Relaxed structures from a DFT study of Hf on Mo's site beside a vacancy of Te in free-standing monolayer 2H-MoTe2

They can include metastable forms and reference structures, such as a clean host or a free molecule. Learned potentials proposed many of the starting structures, and made any amorphous part.

A slab (HfMo35Te71, charge -2), relaxed in r2SCAN+rVV10:
107
Lattice="21.2375 0 0 -10.6187 18.3922 0 0 0 20" pbc="T T F"
Te -0.001 2.14 8.018
Te 3.5 2.07 8.338
Te 17.739 2.071 8.338
Te -1.786 5.119 8.287
Te 1.786 5.118 8.287
Te 0.001 8.198 8.341
Te -8.822 17.336 8.295
Te 8.823 17.337 8.295
Te 10.619 2.048 8.4
Te 7.065 2.051 8.386
Te 14.173 2.051 8.386
Te 5.304 5.111 8.374
Te 8.845 5.109 8.402
Te 12.393 5.109 8.402
Te 15.934 5.111 8.373
Te -3.539 8.177 8.37
Te 3.54 8.177 8.371
Te 7.075 8.175 8.396
Te 10.619 8.176 8.401
Te 14.163 8.175 8.396
Te -5.302 11.237 8.387
Te -1.769 11.249 8.375
Te 1.771 11.249 8.375
Te 5.302 11.237 8.387
Te 8.846 11.243 8.397
Te 12.392 11.243 8.397
Te -7.066 14.293 8.374
Te -3.536 14.308 8.383
Te 0.001 14.311 8.381
Te 3.538 14.309 8.384
Te 7.068 14.294 8.375
Te 10.619 14.314 8.39
Te -5.298 17.374 8.36
Te -1.767 17.375 8.383
Te 1.769 17.375 8.383
Te 5.3 17.374 8.362
Mo -1.596 3.076 10.007
Mo 1.596 3.074 10.007
Mo 3.545 0.018 10.116
Mo 17.695 0.019 10.117
Hf 0.001 0.212 10.067
Mo -3.518 6.123 10.147
Mo 0 6.115 10.081
Mo 3.519 6.122 10.147
Mo 7.078 -0.001 10.169
Mo 10.619 -0.002 10.182
Mo 14.161 0 10.17
Mo 5.271 3.077 10.154
Mo 8.836 3.062 10.188
Mo 12.402 3.063 10.188
Mo 15.967 3.078 10.155
Mo 7.063 6.129 10.184
Mo 10.619 6.131 10.193
Mo 14.175 6.13 10.184
Mo -5.293 9.193 10.18
Mo -1.765 9.196 10.156
Mo 1.765 9.195 10.156
Mo 5.294 9.193 10.181
Mo 8.844 9.197 10.19
Mo 12.394 9.197 10.19
Mo -7.06 12.26 10.182
Mo -3.532 12.262 10.176
Mo 0.001 12.264 10.171
Mo 3.533 12.262 10.177
Mo 7.061 12.26 10.183
Mo 10.619 12.267 10.184
Mo -8.824 15.306 10.16
Mo -5.307 15.334 10.168
Mo -1.766 15.33 10.176
Mo 1.767 15.33 10.176
Mo 5.308 15.334 10.17
Mo 8.826 15.307 10.161
Te 3.347 2.067 11.862
Te 17.891 2.068 11.864
Te -1.686 5.019 11.893
Te 1.686 5.017 11.892
Te 0 8.128 11.92
Te -8.849 17.414 11.95
Te -5.341 17.4 11.944
Te 5.343 17.401 11.945
Te 7.027 2.045 11.961
Te 10.619 2.043 11.974
Te 14.211 2.046 11.961
Te 5.268 5.098 11.961
Te 8.835 5.106 11.978
Te 12.402 5.106 11.978
Te 15.969 5.099 11.96
Te -3.511 8.148 11.956
Te 3.511 8.147 11.956
Te 7.064 8.173 11.976
Te 10.619 8.178 11.982
Te 14.174 8.173 11.976
Te -5.295 11.237 11.974
Te -1.763 11.229 11.961
Te 1.764 11.229 11.961
Te 5.296 11.237 11.975
Te 8.844 11.252 11.975
Te 12.394 11.252 11.974
Te -7.075 14.316 11.969
Te -3.543 14.314 11.964
Te 0.001 14.305 11.967
Te 3.544 14.314 11.965
Te 7.077 14.317 11.97
Te 10.62 14.337 11.954
Te -1.779 17.375 11.969
Te 1.78 17.375 11.97
Te 8.851 17.415 11.951

A slab (HfMo35Te71, charge -2, net moment 2 μB), relaxed in r2SCAN+rVV10:
107
Lattice="21.2375 0 0 -10.6187 18.3922 0 0 0 20" pbc="T T F"
Te 8.838 5.106 8.136
Te 12.397 5.106 8.136
Te 7.066 8.168 8.136
Te 10.618 8.177 8.138
Te 14.169 8.168 8.137
Te -5.298 11.236 8.145
Te -1.764 11.227 8.143
Te 1.762 11.228 8.143
Te 5.295 11.236 8.144
Te 8.845 11.254 8.128
Te 12.39 11.254 8.129
Te -7.064 14.31 8.133
Te -3.536 14.307 8.141
Te 3.534 14.307 8.141
Te 7.062 14.31 8.133
Te -8.811 17.402 8.142
Te -1.773 17.369 8.141
Te 1.771 17.369 8.141
Te 8.808 17.401 8.143
Te 3.456 2.039 8.206
Te 7.054 2.042 8.16
Te 10.618 2.039 8.155
Te 14.181 2.042 8.16
Te 17.778 2.039 8.206
Te -1.741 5.034 8.233
Te 1.738 5.034 8.234
Te 5.27 5.09 8.203
Te 15.965 5.089 8.203
Te -0.001 8.132 8.206
Te -3.523 8.157 8.151
Te 3.521 8.158 8.151
Te -0.001 14.301 8.152
Te 10.617 14.361 8.189
Te -5.324 17.391 8.199
Te 5.321 17.391 8.199
Mo 8.84 3.072 9.937
Mo 12.395 3.071 9.937
Mo 7.087 6.136 9.941
Mo 10.618 6.123 9.925
Mo 14.149 6.135 9.941
Mo -5.3 9.188 9.934
Mo 5.298 9.188 9.934
Mo 8.837 9.206 9.921
Mo 12.398 9.205 9.921
Mo -7.072 12.264 9.927
Mo -3.522 12.264 9.934
Mo -0.001 12.251 9.939
Mo 3.52 12.264 9.934
Mo 7.069 12.264 9.927
Mo 10.618 12.259 9.924
Mo -5.298 15.302 9.948
Mo -1.772 15.329 9.939
Mo 1.77 15.329 9.939
Mo 5.296 15.302 9.948
Mo -0.001 18.372 9.938
Mo 3.55 0.037 10.009
Mo 7.112 0.002 9.955
Mo 14.123 0.002 9.955
Mo 17.684 0.037 10.009
Mo 5.297 3.024 9.982
Mo 15.938 3.023 9.982
Mo -0.002 6.098 10.019
Mo -3.505 6.162 9.984
Mo 3.503 6.163 9.984
Mo -1.785 9.207 9.957
Mo 1.783 9.207 9.957
Mo -8.778 15.326 9.955
Mo 8.776 15.326 9.955
Mo 1.892 3.114 10.135
Mo 19.342 3.115 10.135
Hf 10.617 18.378 10.055
Te 10.617 2.041 11.717
Te 5.31 5.113 11.731
Te 8.852 5.113 11.729
Te 12.383 5.113 11.729
Te 15.926 5.113 11.732
Te -0.001 8.194 11.749
Te 7.081 8.182 11.723
Te 10.618 8.182 11.703
Te 14.154 8.182 11.724
Te -5.306 11.24 11.716
Te -1.769 11.249 11.742
Te 1.767 11.249 11.742
Te 5.303 11.24 11.716
Te 8.848 11.247 11.716
Te 12.387 11.247 11.716
Te -7.056 14.279 11.75
Te -3.528 14.297 11.738
Te -0.001 14.301 11.725
Te 3.526 14.297 11.738
Te 10.618 14.328 11.693
Te -5.279 17.357 11.741
Te -1.758 17.361 11.746
Te 1.755 17.36 11.746
Te 5.277 17.356 11.741
Te 7.103 2.041 11.753
Te 14.131 2.041 11.753
Te -0.002 2.138 11.82
Te -3.55 8.203 11.761
Te 3.547 8.203 11.761
Te 7.053 14.279 11.75
Te 3.609 2.027 11.871
Te 17.625 2.027 11.872
Te -1.797 5.175 11.865
Te 1.795 5.175 11.865
Te -8.782 17.309 11.861
Te 8.779 17.309 11.861

A slab (HfMo35Te71, charge -2), relaxed in HSE06:
107
Lattice="21.0747 0 0 -10.5374 18.2512 0 0 0 20" pbc="T T F"
Te 0.001 2.131 8.016
Te 3.478 2.053 8.336
Te 17.597 2.053 8.336
Te -1.777 5.082 8.278
Te 1.776 5.081 8.279
Te 0 8.14 8.336
Te -8.742 17.191 8.292
Te 8.742 17.191 8.291
Te 7.015 2.035 8.393
Te 10.537 2.034 8.411
Te 14.06 2.035 8.393
Te 5.269 5.074 8.376
Te 8.78 5.071 8.414
Te 12.295 5.071 8.415
Te 15.805 5.074 8.376
Te -3.517 8.116 8.372
Te 3.517 8.115 8.373
Te 7.025 8.112 8.408
Te 10.537 8.112 8.417
Te 14.05 8.113 8.408
Te -5.263 11.149 8.395
Te 5.263 11.149 8.396
Te -1.757 11.165 8.378
Te 1.758 11.165 8.378
Te 8.778 11.153 8.412
Te 12.296 11.153 8.412
Te -7.011 14.178 8.381
Te -3.509 14.197 8.39
Te 0 14.202 8.387
Te 3.509 14.197 8.39
Te 7.011 14.178 8.382
Te 10.537 14.197 8.399
Te -5.252 17.237 8.363
Te -1.751 17.242 8.39
Te 1.751 17.242 8.39
Te 5.253 17.237 8.364
Mo -1.59 3.059 9.992
Mo 1.592 3.058 9.992
Mo 3.524 0.02 10.109
Mo 17.551 0.02 10.109
Hf -0.001 0.202 10.06
Mo 5.23 3.056 10.149
Mo 15.844 3.057 10.148
Mo -3.494 6.074 10.139
Mo 0 6.07 10.064
Mo 3.494 6.073 10.139
Mo -1.752 9.125 10.147
Mo 1.751 9.125 10.147
Mo 7.026 -0.001 10.168
Mo 14.049 -0.001 10.168
Mo 8.769 3.041 10.191
Mo 12.306 3.04 10.191
Mo 7.009 6.082 10.187
Mo 10.537 6.084 10.201
Mo 14.065 6.083 10.187
Mo -5.254 9.121 10.181
Mo 5.254 9.121 10.181
Mo 8.777 9.124 10.198
Mo 12.298 9.124 10.198
Mo -7.005 12.163 10.186
Mo -3.506 12.166 10.175
Mo 0 12.169 10.167
Mo 3.506 12.167 10.175
Mo 7.005 12.162 10.186
Mo 10.537 12.169 10.19
Mo -8.755 15.181 10.159
Mo -5.266 15.215 10.167
Mo -1.752 15.212 10.175
Mo 1.753 15.212 10.175
Mo 5.266 15.215 10.167
Mo 8.755 15.181 10.159
Mo 0 18.249 10.184
Te 3.32 2.052 11.844
Te 17.755 2.053 11.842
Te -1.668 4.98 11.871
Te 1.669 4.98 11.871
Te 15.851 5.059 11.95
Te -3.48 8.081 11.942
Te 0 8.062 11.901
Te 3.48 8.081 11.942
Te -1.749 11.139 11.948
Te 1.749 11.14 11.949
Te 10.538 14.228 11.946
Te -8.77 17.273 11.94
Te -5.301 17.267 11.933
Te 5.301 17.267 11.932
Te 8.77 17.273 11.942
Te 6.969 2.029 11.951
Te 10.537 2.027 11.969
Te 14.106 2.03 11.951
Te 5.224 5.058 11.95
Te 8.765 5.066 11.976
Te 12.309 5.066 11.975
Te 7.006 8.109 11.973
Te 10.537 8.114 11.984
Te 14.068 8.109 11.973
Te -5.252 11.148 11.968
Te 5.252 11.148 11.968
Te 8.774 11.165 11.973
Te 12.3 11.165 11.973
Te -7.019 14.206 11.962
Te -3.516 14.203 11.956
Te 0 14.193 11.958
Te 3.516 14.203 11.956
Te 7.02 14.206 11.962
Te -1.766 17.241 11.962
Te 1.767 17.241 11.962

A slab (HfMo35Te71, charge -2, net moment 2 μB), relaxed in HSE06:
107
Lattice="21.0747 0 0 -10.5374 18.2512 0 0 0 20" pbc="T T F"
Te 8.772 5.068 8.144
Te 12.303 5.068 8.144
Te 7.015 8.105 8.146
Te 14.06 8.105 8.146
Te -1.75 11.144 8.147
Te 1.75 11.144 8.147
Te 8.779 11.164 8.139
Te 12.296 11.164 8.139
Te -7.005 14.193 8.141
Te -3.506 14.195 8.145
Te 3.506 14.194 8.145
Te 7.005 14.192 8.141
Te -8.728 17.249 8.138
Te -1.755 17.234 8.144
Te 1.756 17.233 8.144
Te 8.727 17.249 8.137
Te 3.441 2.021 8.209
Te 7.006 2.024 8.163
Te 10.538 2.024 8.165
Te 14.069 2.025 8.163
Te 17.634 2.021 8.209
Te -1.733 5.011 8.228
Te 1.732 5.011 8.229
Te 5.231 5.052 8.216
Te 15.844 5.052 8.216
Te -3.497 8.101 8.155
Te 0 8.077 8.213
Te 3.497 8.101 8.155
Te 10.538 8.113 8.153
Te -5.257 11.148 8.156
Te 5.257 11.148 8.156
Te 0 14.191 8.158
Te 10.538 14.245 8.205
Te -5.273 17.251 8.204
Te 5.273 17.251 8.204
Mo 8.772 3.049 9.937
Mo 12.304 3.049 9.937
Mo 7.038 6.09 9.943
Mo 10.537 6.072 9.929
Mo 14.037 6.09 9.943
Mo -5.259 9.114 9.936
Mo 5.259 9.114 9.936
Mo 8.769 9.134 9.926
Mo 12.307 9.134 9.926
Mo -7.018 12.166 9.93
Mo -3.491 12.171 9.934
Mo 0 12.155 9.937
Mo 3.491 12.171 9.934
Mo 7.018 12.166 9.93
Mo 10.538 12.158 9.93
Mo -5.252 15.177 9.947
Mo -1.758 15.211 9.937
Mo 1.759 15.211 9.936
Mo 5.252 15.176 9.947
Mo 0 18.227 9.936
Mo 3.531 0.028 10.003
Mo 7.067 0.001 9.952
Mo 14.008 0.001 9.952
Mo 17.544 0.027 10.003
Mo 5.264 2.993 9.98
Mo 15.811 2.993 9.981
Mo -3.474 6.126 9.984
Mo 0 6.055 10.014
Mo 3.474 6.126 9.984
Mo -1.774 9.143 9.955
Mo 1.775 9.142 9.955
Mo -8.702 15.201 9.956
Mo 8.703 15.201 9.957
Mo 1.892 3.11 10.129
Mo 19.183 3.112 10.129
Hf 10.537 18.205 10.052
Te 7.054 2.021 11.746
Te 10.538 2.024 11.706
Te 14.021 2.021 11.746
Te 5.267 5.072 11.718
Te 8.786 5.072 11.726
Te 12.289 5.072 11.726
Te 15.808 5.072 11.719
Te 0 8.135 11.735
Te 7.027 8.117 11.721
Te 10.538 8.117 11.698
Te 14.048 8.117 11.722
Te -5.261 11.153 11.708
Te -1.753 11.165 11.736
Te 1.754 11.165 11.735
Te 5.262 11.153 11.708
Te 8.781 11.158 11.716
Te 12.295 11.158 11.716
Te -6.995 14.165 11.746
Te -3.497 14.186 11.732
Te 0 14.191 11.714
Te 3.497 14.186 11.732
Te 6.995 14.164 11.746
Te 10.538 14.218 11.684
Te -5.231 17.22 11.729
Te -1.74 17.225 11.738
Te 1.741 17.225 11.738
Te 5.231 17.219 11.729
Te 0 2.123 11.802
Te -3.52 8.146 11.757
Te 3.52 8.145 11.757
Te 3.587 2.005 11.859
Te 17.488 2.005 11.859
Te -1.781 5.147 11.861
Te 1.781 5.147 11.86
Te -8.698 17.166 11.862
Te 8.698 17.165 11.863

A slab (HfMo35Te71, charge -2), relaxed in HSE06:
107
Lattice="21.0747 0 0 -10.5374 18.2512 0 0 0 20" pbc="T T F"
Te 10.537 8.11 8.045
Te 8.775 11.161 8.05
Te 12.3 11.161 8.05
Te 6.975 2.026 8.075
Te 10.537 2.024 8.059
Te 14.099 2.026 8.076
Te 5.224 5.054 8.089
Te 8.766 5.063 8.051
Te 12.308 5.063 8.051
Te 15.85 5.055 8.089
Te -3.484 8.081 8.081
Te 0 8.062 8.125
Te 3.484 8.081 8.081
Te 7.008 8.104 8.052
Te 14.066 8.104 8.052
Te -5.253 11.144 8.057
Te -1.749 11.137 8.07
Te 1.749 11.137 8.07
Te 5.253 11.144 8.057
Te -7.016 14.2 8.059
Te -3.513 14.197 8.064
Te 0 14.189 8.064
Te 3.514 14.197 8.064
Te 7.016 14.2 8.058
Te 10.538 14.227 8.084
Te -1.764 17.236 8.06
Te 1.764 17.237 8.06
Te -8.76 17.265 8.074
Te -5.292 17.258 8.092
Te 5.292 17.259 8.092
Te 8.761 17.265 8.079
Te 3.348 2.044 8.172
Te 17.726 2.045 8.17
Te -1.684 4.988 8.154
Te 1.684 4.988 8.153
Mo 8.769 3.038 9.837
Mo 12.305 3.039 9.837
Mo 7.015 6.082 9.843
Mo 10.537 6.079 9.827
Mo 14.059 6.082 9.843
Mo -5.256 9.117 9.844
Mo 5.256 9.117 9.844
Mo 8.775 9.122 9.828
Mo 12.3 9.123 9.828
Mo -7.007 12.16 9.837
Mo -3.502 12.164 9.847
Mo 3.502 12.164 9.847
Mo 7.007 12.16 9.838
Mo 10.538 12.164 9.835
Mo -1.753 15.208 9.847
Mo 1.754 15.208 9.847
Mo 0 18.242 9.841
Mo 3.532 0.011 9.915
Mo 17.541 0.015 9.915
Mo 5.239 3.041 9.883
Mo 15.836 3.042 9.883
Mo -3.488 6.083 9.892
Mo 3.488 6.082 9.892
Mo -1.757 9.127 9.875
Mo 1.757 9.127 9.875
Mo 0 12.163 9.854
Mo -8.744 15.182 9.864
Mo -5.261 15.203 9.856
Mo 5.262 15.204 9.856
Mo 8.745 15.18 9.865
Mo -3.503 18.246 9.858
Mo 3.502 18.246 9.858
Hf 0.003 0.146 9.963
Mo -1.663 3.073 10.041
Mo 1.661 3.075 10.041
Mo 0 6.063 9.954
Te 7.024 2.027 11.639
Te 10.537 2.028 11.615
Te 14.05 2.028 11.638
Te 5.27 5.071 11.648
Te 8.781 5.068 11.616
Te 12.293 5.068 11.616
Te 15.804 5.072 11.648
Te 7.026 8.112 11.621
Te 10.537 8.11 11.607
Te 14.049 8.112 11.621
Te -5.263 11.148 11.626
Te 5.263 11.148 11.626
Te -1.756 11.164 11.646
Te 1.757 11.164 11.646
Te 8.779 11.151 11.614
Te 12.296 11.151 11.614
Te -7.007 14.172 11.644
Te -3.505 14.191 11.634
Te 0 14.196 11.633
Te 3.506 14.191 11.634
Te 7.007 14.171 11.645
Te 10.538 14.197 11.619
Te -1.748 17.234 11.636
Te 1.748 17.234 11.636
Te 3.505 2.035 11.711
Te 17.567 2.037 11.713
Te -3.519 8.122 11.656
Te 0 8.139 11.679
Te 3.519 8.122 11.656
Te -8.732 17.181 11.741
Te -5.244 17.227 11.658
Te 5.244 17.227 11.659
Te 8.733 17.183 11.738
Te -1.778 5.101 11.761
Te 1.778 5.101 11.762
Te -0.001 2.128 11.955

A slab (HfMo35Te71, charge +2), relaxed in HSE06:
107
Lattice="21.0747 0 0 -10.5374 18.2512 0 0 0 20" pbc="T T F"
Te -8.695 17.225 8.049
Te 13.922 1.935 8.128
Te 1.798 5.152 8.099
Te -3.472 8.261 8.125
Te 8.637 17.159 8.123
Te 17.441 1.823 8.214
Te 10.504 2.03 8.212
Te 3.484 2.07 8.161
Te 7.003 2.061 8.228
Te 12.372 5.048 8.224
Te 5.308 5.086 8.184
Te 8.822 5.088 8.211
Te -1.622 5.239 8.203
Te 7.069 8.117 8.207
Te 10.595 8.092 8.206
Te 14.123 8.064 8.22
Te 0.026 8.215 8.193
Te 5.278 11.138 8.19
Te 8.807 11.128 8.216
Te 12.319 11.121 8.21
Te -5.263 11.173 8.212
Te -1.747 11.226 8.208
Te 1.764 11.183 8.199
Te 7.008 14.146 8.23
Te -7.036 14.189 8.213
Te -3.54 14.227 8.209
Te -0.034 14.211 8.199
Te 3.476 14.156 8.21
Te 10.554 14.176 8.211
Te 5.119 17.144 8.173
Te -1.794 17.249 8.199
Te 1.674 17.199 8.209
Te -5.285 17.273 8.221
Te 16.027 4.956 8.313
Te 3.542 8.115 8.258
Mo 7.007 0.016 10.001
Mo 3.502 0.098 10
Te -0.413 2.421 10.008
Mo 15.603 2.764 10.002
Mo 12.292 3.007 10.002
Mo 5.211 3.112 10.001
Mo 8.777 3.068 10.001
Mo 1.995 3.297 9.999
Mo 18.07 3.76 10.003
Mo 3.537 6 10.001
Mo 14.158 6.033 10.002
Mo 7.037 6.086 10.001
Mo 10.597 6.074 10.001
Mo 0.228 6.212 10.001
Mo -3.328 6.396 10.002
Mo -5.216 9.135 10.002
Mo 5.323 9.143 10.001
Mo 8.838 9.096 10.001
Mo 12.352 9.09 10.001
Mo -1.755 9.202 10.002
Mo 1.75 9.18 10.001
Mo 3.525 12.139 10.001
Mo 7.018 12.115 10.001
Mo -7.02 12.159 10.001
Mo -3.517 12.205 10.002
Mo 0.012 12.207 10.001
Mo 10.566 12.152 10.001
Mo -5.301 15.237 10.001
Mo -1.782 15.231 10.002
Mo 1.714 15.181 10.002
Mo 5.212 15.177 10.002
Mo 8.801 15.154 10.001
Mo 12.282 15.213 10.001
Hf 10.589 17.872 9.999
Mo 6.867 18.021 10.002
Mo -0.055 18.249 10.002
Mo 3.42 18.212 10.002
Te 16.027 4.956 11.691
Te 3.542 8.114 11.744
Te 17.44 1.822 11.791
Te 10.504 2.03 11.791
Te 3.484 2.07 11.84
Te 7.003 2.062 11.774
Te 12.372 5.048 11.78
Te 5.307 5.086 11.818
Te 8.821 5.088 11.791
Te -1.622 5.24 11.801
Te 7.069 8.117 11.796
Te 10.595 8.092 11.797
Te 14.123 8.064 11.783
Te 0.027 8.215 11.809
Te 5.278 11.138 11.813
Te 8.807 11.128 11.786
Te 12.319 11.121 11.793
Te -5.263 11.174 11.791
Te -1.747 11.226 11.795
Te 1.764 11.183 11.804
Te 7.009 14.146 11.772
Te -7.036 14.189 11.789
Te -3.54 14.227 11.794
Te -0.034 14.211 11.805
Te 3.476 14.155 11.794
Te 10.554 14.176 11.792
Te 5.12 17.144 11.83
Te -1.795 17.249 11.804
Te 1.674 17.199 11.794
Te -5.286 17.274 11.781
Te 13.922 1.934 11.876
Te 1.799 5.151 11.902
Te -3.472 8.261 11.878
Te 8.639 17.16 11.878
Te -8.696 17.226 11.951

A slab (HfMo35Te71, charge +1, net moment 1 μB), relaxed in HSE06:
107
Lattice="21.0747 0 0 -10.5374 18.2512 0 0 0 20" pbc="T T F"
Te -8.699 17.217 8.035
Te 13.911 1.929 8.125
Te -3.485 8.27 8.125
Te 8.662 17.173 8.143
Te 17.422 1.83 8.209
Te 7.026 2.045 8.203
Te 10.503 2.02 8.221
Te 3.507 2.059 8.171
Te 12.363 5.046 8.219
Te 1.804 5.13 8.169
Te 5.313 5.078 8.219
Te 8.822 5.079 8.205
Te -1.656 5.257 8.199
Te 3.545 8.131 8.22
Te 7.062 8.114 8.21
Te 10.584 8.092 8.215
Te 14.112 8.069 8.22
Te 0.026 8.215 8.193
Te 5.281 11.139 8.197
Te 8.803 11.134 8.21
Te 12.312 11.127 8.209
Te -5.269 11.182 8.216
Te -1.747 11.221 8.205
Te 1.769 11.176 8.204
Te -7.031 14.193 8.209
Te -3.534 14.223 8.204
Te -0.029 14.203 8.203
Te 3.484 14.156 8.204
Te 7.015 14.153 8.229
Te 10.56 14.181 8.217
Te 5.128 17.147 8.175
Te -1.788 17.238 8.196
Te 1.681 17.19 8.205
Te -5.286 17.275 8.24
Te 16.002 4.959 8.311
Mo 7.036 0.026 10
Mo 3.469 0.077 10
Te -0.515 2.406 10.005
Mo 15.583 2.764 10
Mo 5.27 3.042 10
Mo 12.292 3.007 10
Mo 8.767 3.061 10
Mo 1.931 3.17 10
Mo 18.041 3.771 10.001
Mo 14.141 6.035 10
Mo 3.553 6.093 10
Mo 7.073 6.091 10
Mo 10.594 6.061 10
Mo 0.156 6.224 10
Mo -3.364 6.404 10
Mo -5.227 9.141 10
Mo 5.302 9.135 10
Mo 8.823 9.112 10
Mo 12.348 9.097 10
Mo -1.758 9.204 10
Mo 1.774 9.167 10
Mo 3.526 12.148 10
Mo 7.025 12.122 10
Mo 10.558 12.149 10
Mo -3.511 12.206 10
Mo 0.011 12.194 10
Mo 14.046 12.168 10
Mo -8.778 15.216 10
Mo -5.29 15.218 10
Mo -1.782 15.225 10
Mo 1.725 15.176 10
Mo 5.214 15.176 10
Mo 8.8 15.16 10
Hf 10.638 17.943 10
Mo 6.874 18.032 10
Mo -0.045 18.228 10
Mo 3.418 18.209 10
Te 16.001 4.958 11.69
Te 17.421 1.83 11.792
Te 7.026 2.045 11.797
Te 10.503 2.02 11.779
Te 3.508 2.058 11.829
Te 12.363 5.046 11.781
Te 1.804 5.131 11.832
Te 5.314 5.078 11.781
Te 8.822 5.079 11.795
Te -1.656 5.258 11.802
Te 3.546 8.131 11.78
Te 7.062 8.114 11.79
Te 10.584 8.093 11.785
Te 14.112 8.069 11.78
Te 0.026 8.215 11.807
Te 5.281 11.139 11.803
Te 8.803 11.134 11.79
Te 12.312 11.127 11.791
Te -5.269 11.182 11.784
Te -1.747 11.221 11.795
Te 1.769 11.177 11.796
Te -7.031 14.193 11.791
Te -3.534 14.223 11.796
Te -0.029 14.203 11.797
Te 3.484 14.156 11.795
Te 7.015 14.153 11.771
Te 10.56 14.181 11.783
Te 5.128 17.147 11.824
Te -1.788 17.238 11.804
Te 1.681 17.19 11.795
Te -5.287 17.275 11.76
Te 13.911 1.929 11.875
Te -3.485 8.27 11.875
Te 8.662 17.173 11.857
Te -8.7 17.216 11.965

A slab (HfMo35Te71, net moment 2 μB), relaxed in HSE06:
107
Lattice="21.0747 0 0 -10.5374 18.2512 0 0 0 20" pbc="T T F"
Te 0.001 2.15 8.031
Te -1.778 5.142 8.161
Te 1.787 5.099 8.226
Te 3.518 2.047 8.265
Te 7.029 2.035 8.349
Te 14.043 2.028 8.344
Te 17.552 2.024 8.267
Te 5.279 5.075 8.339
Te 15.802 5.078 8.316
Te -3.522 8.125 8.327
Te 0.008 8.144 8.303
Te 3.528 8.125 8.322
Te 14.044 8.112 8.35
Te -1.756 11.17 8.33
Te 1.76 11.168 8.337
Te -6.997 14.166 8.319
Te -0.002 14.201 8.35
Te 6.994 14.162 8.319
Te -8.738 17.19 8.281
Te -5.251 17.241 8.342
Te -1.749 17.242 8.344
Te 1.74 17.24 8.348
Te 5.219 17.213 8.305
Te 8.726 17.199 8.318
Te 10.532 2.034 8.362
Te 8.785 5.071 8.363
Te 12.292 5.069 8.364
Te 7.031 8.11 8.36
Te 10.536 8.111 8.376
Te 5.27 11.146 8.364
Te 8.778 11.149 8.371
Te 12.295 11.148 8.367
Te -5.268 11.151 8.361
Te -3.509 14.201 8.355
Te 3.507 14.194 8.361
Te 10.54 14.2 8.39
Mo -1.682 3.159 9.909
Mo 1.685 3.062 9.95
Mo -0.013 6.049 10.02
Mo 3.518 0.047 10.084
Mo 7.04 0.002 10.131
Mo 10.534 0.003 10.144
Hf 0.054 0.223 10.077
Mo 5.236 3.042 10.108
Mo 8.774 3.047 10.149
Mo 12.301 3.037 10.145
Mo 15.839 3.057 10.092
Mo -3.478 6.058 10.079
Mo 3.493 6.089 10.094
Mo 7.024 6.084 10.144
Mo 14.069 6.085 10.134
Mo -1.754 9.133 10.103
Mo 1.769 9.128 10.108
Mo 5.265 9.112 10.142
Mo 15.804 9.112 10.135
Mo -7.022 12.175 10.149
Mo -3.501 12.166 10.136
Mo -0.002 12.166 10.13
Mo 3.508 12.163 10.141
Mo -8.693 15.167 10.138
Mo -5.285 15.202 10.134
Mo -1.753 15.22 10.139
Mo 1.749 15.217 10.14
Mo 5.284 15.216 10.135
Mo 8.69 15.151 10.139
Mo 3.513 18.239 10.127
Mo 6.94 18.244 10.082
Mo 10.539 6.081 10.156
Mo 8.772 9.126 10.159
Mo 12.305 9.122 10.155
Mo 7.018 12.176 10.153
Mo 10.538 12.151 10.157
Te 3.357 2.063 11.84
Te 17.726 2.054 11.794
Te -1.681 5.002 11.849
Te 1.687 4.993 11.824
Te 0.003 8.061 11.849
Te 6.983 2.035 11.916
Te 10.537 2.032 11.933
Te 14.099 2.033 11.902
Te 5.232 5.063 11.899
Te 8.773 5.068 11.94
Te 12.313 5.066 11.929
Te 15.854 5.061 11.894
Te -3.485 8.076 11.886
Te 3.489 8.085 11.909
Te 7.013 8.101 11.94
Te 10.539 8.109 11.941
Te 14.066 8.1 11.936
Te -5.255 11.141 11.921
Te -1.749 11.138 11.916
Te 1.749 11.138 11.916
Te 5.257 11.14 11.929
Te 8.774 11.154 11.946
Te 12.303 11.151 11.943
Te -3.513 14.202 11.919
Te -0.003 14.192 11.923
Te 3.511 14.199 11.918
Te 10.542 14.218 11.9
Te -1.76 17.244 11.933
Te 1.756 17.244 11.927
Te 5.257 17.248 11.926
Te -8.738 17.252 11.931
Te -5.288 17.269 11.892
Te 8.735 17.263 11.896
Te -6.993 14.183 11.963
Te 6.992 14.184 11.969
